Relaxed structures: Pm-3n Nb3Ge(111) on P6/mmm NdGa2(0001)

1 cell of Nb3Ge(111) on 3 of NdGa2(0001), with [1-10] along [1-100]; the film is strained by +1.0% and +1.0% in the plane and −0.7% along its normal. The learned potential PET-MAD placed the film on the substrate, for up to three pairs of terminations. DFT then relaxed up to 6 Å on each side of the interface, with the rest of the substrate held and the rest of the film rigid, and the same atoms of each slab alone.

The interface (18 Ga, 8 Ge, 24 Nb and 9 Nd atoms), relaxed in r2SCAN+rVV10:
59
Lattice="0 7.33 0 -6.348 -3.665 0 0 0 38.4" pbc="T T F"
Nd -6.346 -3.664 7.543
Nd -4.23 0.001 7.543
Nd -2.114 3.666 7.543
Ga -6.344 -1.225 9.522
Ga -6.345 1.219 9.497
Ga -2.112 1.219 9.497
Ga -4.228 2.44 9.522
Ga -4.229 4.884 9.497
Ga -2.112 6.105 9.522
Nd -4.223 0 11.845
Nd -6.34 3.665 11.845
Nd -2.107 3.665 11.845
Ga -4.232 -2.443 14.063
Ga -2.116 -1.222 14.063
Ga -2.116 1.222 14.063
Ga -4.232 2.443 14.063
Ga 0 2.443 14.063
Ga 0 4.887 14.063
Nd -4.259 -0.029 16.189
Nd -0.01 0.042 16.192
Nd -2.075 3.654 16.189
Ga -2.115 -1.221 17.955
Ga -0.002 2.444 18.233
Ga -6.207 1.285 18.276
Ga -2.242 1.312 18.279
Ga -4.248 4.736 18.283
Ga -4.232 2.444 19.275
Nb -3.837 -0.42 19.954
Nb -0.557 -0.129 19.95
Nb -1.948 4.215 19.951
Ge -6.347 -1.221 20.959
Nb -2.642 1.47 21.329
Nb -5.866 1.567 21.338
Nb -4.174 4.304 21.332
Ge -2.113 -1.219 22.102
Nb -6.319 -3.124 22.858
Nb -4.708 -0.249 22.852
Nb -1.656 3.378 22.856
Ge -4.226 2.445 23.592
Nb -2.12 0.639 24.301
Nb -3.715 5.181 24.301
Nb -0.504 5.191 24.295
Ge -6.345 -1.222 25.062
Nb -4.212 0.59 25.787
Nb -5.842 3.353 25.787
Nb -2.633 3.386 25.785
Ge -2.113 6.106 26.526
Nb -4.71 -2.155 27.272
Nb -1.62 1.494 27.271
Nb -0.006 4.322 27.268
Ge -4.228 2.439 27.924
Nb -3.695 -0.229 28.76
Nb -2.18 4.24 28.761
Nb -0.457 6.983 28.758
Ge -6.342 -1.22 29.268
Nb -5.728 1.404 30.094
Nb -2.571 1.672 30.091
Nb -4.383 4.254 30.09
Ge -2.106 6.113 30.7

The strained slab of Pm-3n Nb3Ge(111) alone (8 Ge and 24 Nb atoms), relaxed in r2SCAN+rVV10:
32
Lattice="0 7.33 0 -6.348 -3.665 0 0 0 24" pbc="T T F"
Nb -3.663 -0.633 6.688
Nb -0.824 -0.181 6.687
Nb -1.844 4.467 6.692
Ge -6.344 -1.225 7.364
Nb -2.704 1.395 7.994
Nb -5.896 1.658 8
Nb -4.079 4.287 7.996
Ge -2.113 -1.219 8.885
Nb -6.331 -3.103 9.422
Nb -4.721 -0.273 9.416
Nb -1.631 3.375 9.417
Ge -4.225 2.443 10.236
Nb -3.743 -2.152 10.926
Nb -2.107 0.66 10.928
Nb -0.484 5.163 10.926
Ge 0 2.444 11.671
Nb -4.214 0.59 12.396
Nb -5.845 3.353 12.396
Nb -2.636 3.387 12.394
Ge -2.116 6.107 13.135
Nb -4.713 -2.154 13.881
Nb -1.623 1.495 13.88
Nb -0.009 4.322 13.877
Ge -4.231 2.439 14.533
Nb -3.698 -0.229 15.369
Nb -2.183 4.241 15.37
Nb -0.46 6.984 15.367
Ge -6.345 -1.219 15.877
Nb -5.731 1.405 16.703
Nb -2.574 1.673 16.7
Nb -4.386 4.255 16.699
Ge -2.109 -1.216 17.309

The interface (18 Ga, 8 Ge, 24 Nb and 9 Nd atoms), relaxed in r2SCAN+rVV10:
59
Lattice="0 7.33 0 -6.348 -3.665 0 0 0 36" pbc="T T F"
Nd -6.346 -3.664 6.503
Nd -4.23 0.001 6.503
Nd -2.114 3.666 6.503
Ga -6.344 -1.225 8.482
Ga -6.345 1.219 8.457
Ga -2.112 1.219 8.457
Ga -4.228 2.44 8.482
Ga -4.229 4.884 8.457
Ga -2.112 6.105 8.482
Nd -4.223 0 10.805
Nd -6.34 3.665 10.805
Nd -2.107 3.665 10.805
Ga -4.232 -2.443 13.023
Ga -2.116 -1.222 13.023
Ga -2.116 1.222 13.023
Ga -4.232 2.443 13.023
Ga 0 2.443 13.023
Ga 0 4.887 13.023
Nd -4.339 0.079 15.189
Nd -2.13 3.532 15.192
Nd -6.225 3.722 15.191
Ga -2.114 -1.221 16.435
Ga -6.346 -1.22 17.174
Ga -4.229 2.446 17.29
Ga -2.147 1.052 17.584
Ga -4.066 4.943 17.586
Ga -0.128 5.002 17.583
Ge -2.112 6.108 18.995
Nb -6.151 -3.114 19.238
Nb -4.798 -0.102 19.232
Nb -1.735 3.224 19.237
Ge -4.229 2.447 20.285
Nb -3.814 -2.119 20.7
Nb -2.043 0.704 20.695
Nb -0.479 5.088 20.699
Ge -6.344 -1.219 21.478
Nb -4.212 0.545 22.193
Nb -5.886 3.385 22.188
Nb -2.587 3.409 22.191
Ge -2.113 -1.22 22.938
Nb -6.344 0.645 23.65
Nb -4.732 -2.148 23.652
Nb -1.607 1.519 23.652
Ge -4.233 2.448 24.404
Nb -3.735 -0.291 25.126
Nb -0.504 -0.278 25.124
Nb -2.111 4.248 25.125
Ge -0.001 2.445 25.834
Nb -5.829 1.487 26.63
Nb -2.603 1.543 26.632
Nb -4.263 4.309 26.627
Ge -2.115 -1.219 27.169
Nb -4.694 -0.386 28.122
Nb -0.104 0.602 28.121
Nb -1.551 3.464 28.117
Ge -4.231 2.451 28.675
Nb -2.344 0.466 29.376
Nb -3.462 5.081 29.38
Nb -0.546 5.468 29.377

The strained slab of Pm-3n Nb3Ge(111) alone (8 Ge and 24 Nb atoms), relaxed in r2SCAN+rVV10:
32
Lattice="0 7.33 0 -6.348 -3.665 0 0 0 24" pbc="T T F"
Ge -2.11 -1.213 6.731
Nb -6.163 -2.993 7.322
Nb -4.905 -0.184 7.317
Nb -1.609 3.166 7.318
Ge -4.226 2.446 8.069
Nb -3.783 -2.068 8.642
Nb -2.016 0.664 8.639
Nb -0.531 5.086 8.639
Ge -6.341 -1.217 9.492
Nb -4.205 0.56 10.116
Nb -5.874 3.375 10.106
Nb -2.603 3.409 10.109
Ge -2.107 -1.217 10.896
Nb -4.72 -2.157 11.587
Nb -6.334 0.658 11.587
Nb -1.617 1.517 11.591
Ge -4.227 2.449 12.334
Nb -3.728 -0.29 13.056
Nb -0.497 -0.276 13.054
Nb -2.104 4.249 13.055
Ge -6.343 -1.218 13.764
Nb -5.822 1.489 14.56
Nb -2.596 1.544 14.561
Nb -4.256 4.31 14.557
Ge -2.109 -1.218 15.099
Nb -1.544 3.465 16.047
Nb -4.687 -0.384 16.052
Nb -0.097 0.604 16.05
Ge -4.225 2.452 16.605
Nb -2.337 0.467 17.306
Nb -3.455 5.083 17.31
Nb -0.539 5.47 17.307

The interface (18 Ga, 8 Ge, 24 Nb and 9 Nd atoms), relaxed in r2SCAN+rVV10:
59
Lattice="0 7.33 0 -6.348 -3.665 0 0 0 38.4" pbc="T T F"
Ga -6.346 -1.232 7.602
Ga -6.345 1.212 7.602
Ga -2.113 1.212 7.602
Ga -4.23 2.433 7.602
Ga -4.229 4.877 7.602
Ga -2.114 6.098 7.602
Nd -4.225 -0.002 9.551
Nd -6.341 3.663 9.551
Nd -2.109 3.663 9.551
Ga -4.232 -2.443 11.778
Ga -2.116 -1.222 11.778
Ga -2.116 1.222 11.778
Ga -4.232 2.443 11.778
Ga 0 2.443 11.778
Ga 0 4.887 11.778
Nd -4.234 0.005 13.902
Nd -2.112 3.662 13.901
Nd -0.003 7.326 13.901
Ga -4.231 4.886 15.911
Ga -2.115 1.219 15.962
Ga -0.002 4.884 15.969
Ga -6.339 -1.238 16.197
Ga -2.136 -1.224 16.203
Ga -4.226 2.458 16.194
Nd -4.257 0.059 18.207
Nd -2.066 3.65 18.206
Nd -0.029 7.285 18.208
Ge -0.011 4.882 20.026
Nb -5.81 -1.692 20.634
Nb -2.807 -1.46 20.632
Nb -4.105 3.137 20.64
Ge -2.12 1.215 21.287
Nb -4.775 0.192 21.987
Nb -6.262 3.096 21.984
Nb -1.686 4.025 21.986
Ge -4.241 4.881 22.848
Nb -2.103 -0.646 23.448
Nb -3.747 2.132 23.443
Nb -0.52 2.164 23.448
Ge -0.007 4.881 24.216
Nb -5.869 -3.382 24.927
Nb -4.236 -0.571 24.924
Nb -2.616 3.941 24.924
Ge -2.126 1.218 25.674
Nb -4.744 2.158 26.394
Nb -0.003 3.018 26.395
Nb -1.627 5.809 26.396
Ge -4.242 -2.449 27.104
Nb -3.721 0.258 27.9
Nb -0.495 0.313 27.901
Nb -2.155 3.079 27.897
Ge -0.008 4.881 28.439
Nb -5.791 -1.43 29.387
Nb -4.344 3.038 29.391
Nb -2.586 5.715 29.392
Ge -2.124 1.221 29.945
Nb -4.786 0.574 30.647
Nb -1.354 3.852 30.65
Nb -0.236 6.567 30.646
